Relaxed crystal structures

HfTa4C5 (P63/mmc), relaxed in PBE:
{"group": "P6_3/mmc", "cell": {"a": 3.182, "c": 26.371}, "sites": [["Hf", "2a", 0, 0, 0], ["Ta", "4f", "1/3", "2/3", 0.6015], ["Ta", "4f", "1/3", "2/3", 0.1956], ["C", "4f", "1/3", "2/3", 0.0518], ["C", "4e", 0, 0, 0.1495], ["C", "2d", "1/3", "2/3", 0.75]]}

WC (P63/mmc), relaxed in r2SCAN:
{"group": "P6_3/mmc", "cell": {"a": 2.909, "c": 5.728}, "sites": [["W", "2a", 0, 0, 0], ["C", "2c", "1/3", "2/3", 0.25]]}

HfTa4C5 (C2/m), relaxed in r2SCAN:
{"group": "C2/m", "cell": {"a": 10.536, "b": 3.176, "c": 7.783, "beta": 119.46}, "sites": [["Hf", "2a", 0, 0, 0], ["Ta", "4i", 0.1991, 0, 0.7953], ["Ta", "4i", 0.3996, 0, 0.5995], ["C", "2c", 0, 0, 0.5], ["C", "4i", 0.2014, 0, 0.3041], ["C", "4i", 0.3963, 0, 0.1014]]}
